Relaxed structures from a DFT study of interstitial H at the extrinsic stacking fault on (111) in GaAs (F-43m)

They can include metastable forms, forms that only their symmetry keeps from distorting, and reference structures, such as a clean host or a free molecule. Many lattices were held, and may come from another functional. Learned potentials proposed many of the starting structures, and made any amorphous part.

A periodic cell with the fault and a point defect at one site (84 As, 84 Ga and 1 H atoms, charge +1), relaxed in r2SCAN:
169
Lattice="12.0318 -6.9465 0 0 13.8931 0 0 0 22.9622" pbc="T T T"
As 6.016 -3.473 2.43
As 10.007 -3.46 2.41
As 4.015 -0.001 2.42
As 8.022 0.002 2.431
As 2.005 3.48 2.42
As 6.036 3.486 2.41
As 10.027 3.473 2.431
As 0 6.948 2.43
As 4.012 6.948 2.432
As 8.021 6.949 2.431
As 12.027 6.945 2.419
As 2.006 10.398 2.41
Ga 12.01 -4.617 3.189
Ga 6.02 -1.159 3.241
Ga 10.028 -1.152 3.247
Ga 4.033 2.33 3.188
Ga 8.025 2.315 3.248
Ga 12.029 2.316 3.248
Ga 2.006 5.795 3.241
Ga 6.016 5.794 3.248
Ga 10.023 5.788 3.241
Ga 4.015 9.263 3.248
Ga 8.019 9.262 3.248
Ga 2.005 12.712 3.188
As 8.02 -4.628 5.707
As 11.971 -4.593 5.662
As 6.027 -1.162 5.701
As 10.026 -1.154 5.706
As 8.021 2.318 5.707
As 4.068 2.352 5.66
As 2.006 5.805 5.701
As 6.016 5.792 5.708
As 10.014 5.784 5.701
As 0 9.265 5.707
As 4.01 9.265 5.707
As 2.005 12.671 5.66
Ga 2.003 1.162 5.991
Ga 4.039 -2.318 6.538
Ga 8.03 -2.317 6.541
Ga 6.034 1.139 6.537
Ga 10.026 1.161 6.537
Ga 8.013 4.629 6.542
Ga 12.004 4.628 6.537
Ga 0.009 4.664 6.537
Ga 4.002 4.661 6.538
Ga 2.006 8.117 6.542
Ga 6.016 8.107 6.538
Ga 10.006 8.085 6.536
H 2.052 1.15 7.855
As 4.021 -2.318 9.007
As 8.02 -2.311 9.008
As 6.026 1.156 9.006
As 10.027 1.161 9.006
As 0 4.647 9.005
As 4.011 4.645 9.007
As 8.022 4.635 9.008
As 12.022 4.629 9.006
As 2.005 8.106 9.008
As 6.016 8.108 9.006
As 10.016 8.101 9.005
As 2.01 1.16 9.395
Ga 8.012 -4.624 9.834
Ga 6.019 -1.156 9.844
Ga 10.018 -1.149 9.834
Ga 8.03 2.322 9.834
Ga 2.006 5.796 9.844
Ga 6.023 5.797 9.835
Ga 10.022 5.789 9.844
Ga -0.001 9.257 9.834
Ga 4.011 9.256 9.835
Ga 11.942 -4.577 9.889
Ga 4.103 2.372 9.902
Ga 2.006 12.634 9.898
As 8.021 -4.627 12.284
As 12.017 -4.618 12.326
As 6.02 -1.156 12.289
As 10.026 -1.154 12.284
As 4.031 2.33 12.335
As 8.024 2.319 12.285
As 2.006 5.796 12.29
As 6.018 5.793 12.285
As 10.024 5.79 12.289
As 0.001 9.264 12.284
As 4.012 9.264 12.285
As 2.006 12.717 12.332
Ga 6.015 -3.474 13.111
Ga 10.008 -3.459 13.133
Ga 4.021 -0.003 13.123
Ga 8.024 0.006 13.112
Ga 12.028 0.004 13.111
Ga 2.005 3.488 13.122
Ga 6.039 3.489 13.137
Ga 10.029 3.472 13.112
Ga 12.023 6.944 13.122
Ga 4.015 6.95 13.113
Ga 8.019 6.953 13.112
Ga 2.006 10.398 13.136
As 6.015 -3.472 15.576
As 10.021 -3.467 15.592
As 0.001 0.003 15.583
As 4.012 0.002 15.585
As 8.022 0.004 15.577
As 2.006 3.476 15.584
As 6.025 3.48 15.595
As 10.03 3.475 15.577
As 0 6.948 15.576
As 4.013 6.947 15.578
As 8.023 6.951 15.577
As 2.007 10.414 15.594
Ga 8.017 -4.629 16.401
Ga 12.03 -4.627 16.399
Ga 2.007 -1.158 16.399
Ga 6.019 -1.157 16.396
Ga 10.026 -1.15 16.4
Ga 4.015 2.32 16.399
Ga 8.029 2.317 16.402
Ga 12.03 2.314 16.402
Ga 2.006 5.794 16.395
Ga 6.02 5.797 16.403
Ga 10.027 5.791 16.395
Ga 4.016 9.26 16.402
As 6.016 -1.157 18.847
As 2.006 5.79 18.847
As 10.028 5.79 18.847
As 8.019 -4.63 18.852
As 2.006 -1.157 18.851
As 10.026 -1.154 18.852
As 0 2.317 18.851
As 4.013 2.317 18.85
As 8.025 2.316 18.853
As 6.019 5.792 18.853
As 0 9.261 18.853
As 4.014 9.261 18.853
Ga 10.026 -5.788 19.66
Ga 4.013 -2.315 19.66
Ga 8.021 -2.313 19.66
Ga 2.007 1.159 19.661
Ga 6.019 1.158 19.66
Ga 10.028 1.159 19.669
Ga 0.001 4.634 19.66
Ga 4.012 4.634 19.66
Ga 8.025 4.634 19.661
Ga 2.007 8.103 19.66
Ga 6.017 8.106 19.669
Ga 0 11.577 19.661
As 10.025 -5.788 22.116
As 4.012 -2.317 22.116
As 8.016 -2.311 22.115
As 2.006 1.159 22.117
As 6.019 1.159 22.116
As 10.027 1.158 22.124
As -0.001 4.634 22.116
As 4.013 4.634 22.116
As 8.028 4.635 22.115
As 2.007 8.098 22.115
As 6.017 8.105 22.124
As 0 11.576 22.116
Ga 6.016 -3.473 22.933
Ga 10.021 -3.469 22.916
Ga -0.001 0 22.922
Ga 4.014 0 22.923
Ga 8.022 0.002 22.934
Ga 2.006 3.477 22.923
Ga 6.023 3.478 22.916
Ga 10.028 3.473 22.935
Ga 0 6.947 22.933
Ga 4.013 6.947 22.935
Ga 8.022 6.948 22.935
Ga 2.006 10.414 22.916

A periodic cell with the fault and a point defect at one site (84 As, 84 Ga and 1 H atoms, charge +1), relaxed in r2SCAN:
169
Lattice="12.0318 -6.9465 0 0 13.8931 0 0 0 22.9622" pbc="T T T"
As 6.02 -3.471 2.436
As 10.031 -3.47 2.438
As 0.004 0.004 2.434
As 4.014 0.004 2.434
As 8.023 0.004 2.434
As 2.009 3.477 2.434
As 6.018 3.476 2.433
As 10.027 3.477 2.438
As 4.014 6.948 2.43
As 0 6.952 2.432
As 8.027 6.952 2.433
As 2.008 10.422 2.436
Ga 8.026 -4.626 3.249
Ga 2.009 -1.154 3.246
Ga 6.019 -1.154 3.246
Ga 10.029 -1.153 3.248
Ga 0.005 2.319 3.249
Ga 4.014 2.319 3.248
Ga 8.023 2.319 3.249
Ga 2.005 5.795 3.241
Ga 6.023 5.794 3.241
Ga 10.03 5.793 3.248
Ga 0.002 9.267 3.249
Ga 4.014 9.263 3.244
As 8.026 -4.622 5.706
As 2.008 -1.151 5.703
As 6.02 -1.151 5.704
As 10.029 -1.15 5.705
As 0.002 2.323 5.706
As 4.014 2.327 5.707
As 8.025 2.323 5.706
As 2 5.801 5.696
As 6.027 5.802 5.696
As 10.03 5.796 5.706
As 0.001 9.271 5.706
As 4.014 9.266 5.701
Ga 10.03 -5.782 6.525
Ga 4.014 -2.31 6.513
Ga 8.026 -2.307 6.524
Ga 2.008 1.165 6.518
Ga 6.021 1.165 6.519
Ga 10.029 1.165 6.525
Ga 0.002 4.638 6.524
Ga 8.027 4.639 6.525
Ga 4.014 4.656 6.494
Ga 2.007 8.115 6.521
Ga 6.021 8.115 6.522
Ga 0.003 11.586 6.524
As 10.028 -5.78 8.998
As 8.023 -2.303 8.999
As 12.028 -2.305 8.999
As 1.998 1.164 8.998
As 6.026 1.165 8.998
As 10.028 1.167 8.998
As 8.028 4.641 9
As 4.012 4.685 8.963
As 2.003 8.118 8.994
As 6.021 8.118 8.995
As 0.001 11.59 8.999
As 4.012 11.569 8.989
Ga 4.011 2.359 9.698
Ga 8.024 -4.62 9.815
Ga 12.026 -4.618 9.817
Ga 2.02 -1.159 9.794
Ga 6.003 -1.16 9.794
Ga 10.024 -1.145 9.822
Ga 8.03 2.328 9.817
Ga 1.994 5.807 9.81
Ga 6.03 5.807 9.811
Ga 10.031 5.802 9.823
Ga -0.001 9.273 9.815
Ga 4.012 9.256 9.821
As 4.009 2.69 12.146
As 8.046 -4.634 12.27
As 12.024 -4.633 12.274
As 6.074 -1.206 12.261
As 10.02 -1.154 12.278
As 8.03 2.313 12.273
As 12.008 2.314 12.27
As 1.987 5.844 12.268
As 6.035 5.84 12.269
As 10.034 5.794 12.279
As 4.011 9.263 12.277
As 1.95 12.686 12.261
H 3.991 1.23 12.632
Ga 12.02 -6.937 13.139
Ga 10.027 -3.464 13.115
Ga 8.035 0.01 13.139
Ga 12.008 0.017 13.113
Ga 10.026 3.484 13.115
Ga 1.914 3.561 13.125
Ga 6.106 3.556 13.126
Ga 4.011 6.956 13.115
Ga 8.045 6.963 13.114
Ga 1.981 10.368 13.116
Ga 6.04 10.368 13.115
Ga 4.012 -0.511 13.288
As 10.025 -3.476 15.579
As 8.023 -0.003 15.596
As 12.029 -0.005 15.578
As 1.994 3.477 15.577
As 6.028 3.476 15.578
As 10.029 3.471 15.58
As 4.012 6.943 15.578
As 8.025 6.941 15.578
As 2 10.403 15.582
As 6.022 10.403 15.581
As 0 13.89 15.596
As 4.011 -0.04 15.655
Ga 12.024 -4.632 16.411
Ga 6.046 -1.189 16.436
Ga 10.032 -1.165 16.409
Ga 4.011 2.337 16.376
Ga 8.031 2.314 16.411
Ga 12.026 2.305 16.409
Ga 2.006 5.796 16.406
Ga 6.018 5.795 16.406
Ga 10.023 5.782 16.41
Ga 4.012 9.255 16.407
Ga 8.028 9.252 16.409
Ga 1.977 12.704 16.436
As 4.011 2.305 18.833
As 6.024 -1.17 18.876
As 10.028 -1.162 18.858
As 0 2.315 18.858
As 8.023 2.315 18.858
As 2.006 5.786 18.854
As 6.017 5.785 18.855
As 10.027 5.785 18.859
As -0.001 9.257 18.858
As 4.011 9.257 18.856
As 8.023 9.257 18.858
As 2 12.723 18.877
Ga 8.032 -2.325 19.685
Ga 2.005 1.155 19.669
Ga 6.019 1.155 19.669
Ga 10.027 1.154 19.675
Ga 0.002 4.63 19.675
Ga 4.011 4.624 19.663
Ga 8.022 4.63 19.676
Ga 12.024 4.621 19.685
Ga 2.006 8.101 19.674
Ga 6.017 8.1 19.674
Ga 10.028 8.101 19.675
Ga 4.012 11.568 19.681
As 10.03 -5.788 22.127
As 4.012 -2.318 22.132
As 8.026 -2.318 22.134
As 2.009 1.158 22.123
As 6.016 1.158 22.122
As 10.026 1.158 22.127
As 0.003 4.631 22.127
As 4.012 4.627 22.118
As 8.022 4.631 22.128
As 2.007 8.104 22.126
As 6.018 8.103 22.126
As -0.001 11.575 22.134
Ga 6.019 -3.475 22.944
Ga 10.032 -3.474 22.946
Ga 0.003 0.001 22.941
Ga 4.013 0.001 22.941
Ga 8.022 0.001 22.941
Ga 2.008 3.473 22.941
Ga 6.017 3.473 22.94
Ga 10.025 3.473 22.946
Ga 0 6.948 22.94
Ga 4.013 6.944 22.937
Ga 8.025 6.948 22.941
Ga 2.006 10.418 22.945

A periodic cell with the fault and a point defect at one site (84 As, 84 Ga and 1 H atoms, charge +1), relaxed in r2SCAN:
169
Lattice="12.0318 -6.9465 0 0 13.8931 0 0 0 22.9622" pbc="T T T"
Ga 6.032 -3.48 -0.001
As 6.021 -3.474 2.448
As 10.03 -3.472 2.441
As 0.002 0.002 2.436
As 4.012 0.003 2.44
As 8.022 0.001 2.44
As 2.008 3.475 2.439
As 6.017 3.475 2.44
As 10.029 3.475 2.44
As 0.002 6.948 2.439
As 4.013 6.95 2.44
As 8.024 6.947 2.441
As 2.006 10.421 2.441
Ga 8.026 -4.631 3.258
Ga 2.007 -1.155 3.254
Ga 6.017 -1.156 3.257
Ga 10.028 -1.155 3.253
Ga 0.003 2.317 3.255
Ga 4.013 2.318 3.256
Ga 8.023 2.316 3.253
Ga 2.008 5.792 3.253
Ga 6.017 5.791 3.254
Ga 10.029 5.79 3.254
Ga 0.001 9.263 3.256
Ga 4.012 9.264 3.257
As 8.021 -4.628 5.709
As 2.004 -1.154 5.708
As 6.015 -1.155 5.711
As 10.024 -1.152 5.706
As 0.001 2.319 5.709
As 4.011 2.318 5.71
As 8.021 2.317 5.706
As 2.007 5.793 5.706
As 6.013 5.793 5.707
As 10.027 5.791 5.708
As 0.001 9.265 5.71
As 4.01 9.267 5.712
Ga 10.026 -5.785 6.525
Ga 4.008 -2.31 6.532
Ga 8.021 -2.312 6.527
Ga 2.006 1.161 6.528
Ga 6.016 1.161 6.53
Ga 10.027 1.163 6.528
Ga 0 4.639 6.519
Ga 4.009 4.634 6.529
Ga 8.018 4.634 6.52
Ga 2.006 8.108 6.529
Ga 6.016 8.108 6.528
Ga 0.001 11.581 6.528
As 10.022 -5.783 8.994
As 4.004 -2.309 9.005
As 8.019 -2.312 8.998
As 12.028 -2.3 8.987
As 2.003 1.164 9.001
As 6.014 1.161 9.001
As 10.024 1.165 9
As 4.006 4.633 9.001
As 8.008 4.631 8.987
As 12.028 4.634 9.001
As 2.004 8.108 9.001
As 6.013 8.108 8.999
Ga 8.018 -4.627 9.813
Ga 12.026 -4.613 9.789
Ga 1.997 -1.151 9.817
Ga 6.014 -1.155 9.813
Ga 10.022 -1.15 9.811
Ga 4.009 2.318 9.817
Ga 8.018 2.32 9.814
Ga 2.002 5.793 9.814
Ga 6.01 5.792 9.812
Ga 10.01 5.788 9.79
Ga -0.001 9.266 9.816
Ga 4.009 9.265 9.813
As 12.023 -4.594 12.241
As 9.993 5.783 12.241
As 8.018 -4.627 12.271
As 6.017 -1.16 12.27
As 1.993 -1.148 12.287
As 10.022 -1.145 12.267
As 4.01 2.318 12.277
As 8.016 2.323 12.27
As 12.03 2.318 12.276
As 1.999 5.793 12.271
As 6.005 5.79 12.268
As 4.014 9.265 12.27
Ga 11.989 -6.919 12.978
Ga 6.016 -3.472 13.096
Ga 10.014 -3.456 13.087
Ga 4.013 -0.003 13.075
Ga 8.018 0.009 13.09
Ga 12.028 0.002 13.097
Ga 2.004 3.478 13.088
Ga 6.014 3.478 13.097
Ga 10.024 3.476 13.088
Ga 4.003 6.948 13.091
Ga 8.003 6.951 13.088
Ga 2.009 10.421 13.074
As 11.715 -6.757 15.447
As 6.019 -3.475 15.569
As 9.992 -3.428 15.562
As 4.087 0.025 15.559
As 8.038 0.02 15.562
As 2.008 3.479 15.563
As 6.012 3.471 15.569
As 10.024 3.468 15.563
As 4.007 6.925 15.563
As 0.003 6.952 15.569
As 7.978 6.954 15.564
As 2.02 10.343 15.558
H 0.97 -0.495 15.922
Ga 8.017 -4.627 16.404
Ga 12.003 -4.508 16.422
Ga 6.078 -1.166 16.408
Ga 10.026 -1.127 16.403
Ga 4.008 2.338 16.422
Ga 8.014 2.321 16.403
Ga 12.012 2.307 16.422
Ga 9.92 5.75 16.427
Ga 2.001 5.794 16.403
Ga 5.997 5.777 16.403
Ga 4.049 9.216 16.408
Ga 2.46 -1.421 16.58
As 8.024 -4.631 18.854
As 2.028 -1.17 18.931
As 6.031 -1.161 18.86
As 10.033 -1.159 18.855
As 0.001 2.317 18.862
As 4.028 2.323 18.864
As 8.028 2.315 18.854
As 2.011 5.785 18.854
As 6.022 5.786 18.855
As 10.028 5.789 18.865
As 0.003 9.245 18.864
As 4.022 9.252 18.86
Ga 10.024 -5.785 19.679
Ga 4.057 -2.341 19.72
Ga 8.035 -2.319 19.682
Ga 10.023 1.15 19.684
Ga 2.024 1.187 19.676
Ga 6.03 1.154 19.681
Ga 0.007 4.638 19.684
Ga 4.018 4.64 19.684
Ga 8.021 4.624 19.685
Ga 12.019 4.602 19.678
Ga 2.016 8.096 19.682
Ga 6.027 8.097 19.682
As 10.029 -5.788 22.129
As 8.028 -2.317 22.133
As 2.008 1.158 22.127
As 6.021 1.158 22.131
As 10.029 1.157 22.133
As 0.004 4.631 22.133
As 4.015 4.633 22.133
As 8.024 4.63 22.133
As 2.009 8.102 22.131
As 6.022 8.102 22.132
As 0.003 11.578 22.129
As 4.024 -2.322 22.158
Ga 0.001 0.001 22.945
Ga 2.01 3.475 22.95
Ga 6.019 3.474 22.95
Ga 0.003 6.947 22.949
Ga 10.032 -3.473 22.951
Ga 4.017 0.005 22.95
Ga 8.025 -0.002 22.951
Ga 10.029 3.472 22.95
Ga 4.016 6.948 22.951
Ga 8.026 6.945 22.951
Ga 2.007 10.415 22.951

A periodic cell with the fault and a point defect at one site (84 As, 84 Ga and 1 H atoms, charge +1), relaxed in r2SCAN:
169
Lattice="12.0318 -6.9465 0 0 13.8931 0 0 0 22.9622" pbc="T T T"
As 6.019 -3.472 2.44
As 10.026 -3.47 2.439
As 0.001 0.002 2.437
As 4.012 0.003 2.439
As 8.022 0.002 2.432
As 2.007 3.476 2.439
As 6.015 3.474 2.44
As 10.027 3.474 2.439
As 4.011 6.949 2.431
As 8.021 6.949 2.439
As 0.001 6.951 2.441
As 2.006 10.421 2.439
Ga 2.007 -1.156 3.249
Ga 6.019 -1.155 3.248
Ga 10.026 -1.154 3.248
Ga 0.001 2.318 3.249
Ga 8.021 2.315 3.248
Ga 2.008 5.793 3.248
Ga 6.014 5.792 3.248
Ga 10.026 5.79 3.249
Ga 4.012 9.262 3.248
Ga 8.022 -4.629 3.253
Ga 4.011 2.318 3.253
Ga 0.001 9.265 3.254
As 8.019 -4.628 5.707
As 2.008 -1.156 5.704
As 6.021 -1.154 5.702
As 10.024 -1.153 5.702
As 0.001 2.319 5.704
As 4.013 2.319 5.708
As 8.021 2.313 5.703
As 2.01 5.794 5.702
As 6.012 5.792 5.702
As 10.026 5.79 5.704
As 0 9.262 5.708
As 4.012 9.26 5.702
Ga 10.025 -5.785 6.516
Ga 4.018 -2.316 6.509
Ga 8.023 -2.313 6.526
Ga 2.008 1.161 6.516
Ga 6.017 1.159 6.526
Ga 10.026 1.161 6.526
Ga 0.001 4.641 6.509
Ga 4.011 4.634 6.526
Ga 8.016 4.63 6.509
Ga 2.007 8.107 6.526
Ga 6.017 8.105 6.526
Ga 0.001 11.578 6.517
As 10.022 -5.784 8.989
As 4.031 -2.326 8.979
As 8.022 -2.312 8.999
As 2.01 1.162 8.989
As 6.018 1.158 8.999
As 10.025 1.159 8.999
As 4.011 4.634 8.999
As 8.001 4.621 8.978
As 0 4.657 8.978
As 2.007 8.105 8.999
As 6.015 8.105 8.999
As 0 11.574 8.989
Ga 8.016 -4.627 9.81
Ga 2.028 -1.169 9.759
Ga 6.019 -1.154 9.818
Ga 10.023 -1.155 9.818
Ga 0 2.343 9.758
Ga 4.015 2.319 9.811
Ga 8.022 2.313 9.819
Ga 2.009 5.791 9.819
Ga 6.013 5.793 9.819
Ga 10.003 5.777 9.758
Ga 0 9.258 9.811
Ga 4.01 9.26 9.818
As 2.065 -1.191 12.229
As 0 2.385 12.228
As 9.967 5.756 12.228
As 8.01 -4.623 12.268
As 6.017 -1.156 12.275
As 10.026 -1.156 12.275
As 4.023 2.324 12.268
As 8.021 2.317 12.275
As 2.006 5.791 12.275
As 6.016 5.79 12.275
As 0 9.25 12.268
As 4.011 9.263 12.275
Ga -0.001 0.001 12.554
Ga 6.008 -3.467 13.108
Ga 9.998 -3.466 13.105
Ga 4.03 0.023 13.104
Ga 8.021 0.001 13.105
Ga 10.036 3.447 13.105
Ga 2.033 3.48 13.104
Ga 6.024 3.479 13.109
Ga 0 6.939 13.109
Ga 4.01 6.948 13.105
Ga 8.002 6.97 13.104
Ga 1.996 10.394 13.105
H 0.004 0.011 14.423
As 6.018 -3.472 15.575
As 10.017 -3.465 15.573
As 4.021 0.008 15.573
As 8.022 0.002 15.573
As 2.016 3.482 15.573
As 6.016 3.475 15.575
As 10.027 3.464 15.574
As 4.011 6.949 15.573
As 0 6.951 15.575
As 8.012 6.954 15.574
As 2.006 10.411 15.574
As 0.001 0.005 15.963
Ga 8.019 -4.626 16.41
Ga 6.025 -1.16 16.402
Ga 10.026 -1.146 16.402
Ga 4.015 2.32 16.411
Ga 8.015 2.312 16.402
Ga 2.007 5.801 16.402
Ga 6.008 5.787 16.402
Ga 0.001 9.261 16.411
Ga 4.019 9.259 16.402
Ga 2.096 -1.207 16.465
Ga 0.001 2.424 16.467
Ga 9.937 5.739 16.465
As 8.018 -4.627 18.858
As 2.024 -1.165 18.903
As 6.017 -1.156 18.854
As 10.027 -1.154 18.855
As 0.001 2.34 18.904
As 4.014 2.32 18.858
As 8.02 2.317 18.854
As 2.006 5.793 18.855
As 6.015 5.79 18.854
As 10.009 5.781 18.902
As 0 9.261 18.858
As 4.012 9.264 18.854
Ga 10.017 -5.78 19.688
Ga 4.032 -2.326 19.7
Ga 8.023 -2.31 19.675
Ga 2.016 1.166 19.688
Ga 6.018 1.157 19.675
Ga 10.023 1.16 19.675
Ga 4.01 4.637 19.675
Ga 8.001 4.621 19.699
Ga 0.001 4.659 19.701
Ga 2.009 8.107 19.675
Ga 6.015 8.104 19.675
Ga 0.001 11.568 19.687
As 10.025 -5.785 22.136
As 4.018 -2.317 22.145
As 8.022 -2.313 22.127
As 2.007 1.161 22.137
As 6.016 1.159 22.127
As 10.026 1.16 22.127
As 0 4.642 22.146
As 4.01 4.633 22.127
As 8.015 4.63 22.144
As 2.006 8.107 22.127
As 6.016 8.106 22.126
As 0 11.578 22.136
Ga 10.026 -3.468 22.949
Ga 0.001 0.002 22.947
Ga 4.014 0.002 22.949
Ga 8.022 0.002 22.942
Ga 2.007 3.479 22.949
Ga 10.025 3.473 22.948
Ga 4.011 6.949 22.942
Ga 8.019 6.949 22.948
Ga 2.008 10.42 22.949
Ga 6.023 -3.475 22.951
Ga 6.01 3.472 22.951
Ga 0 6.957 22.951
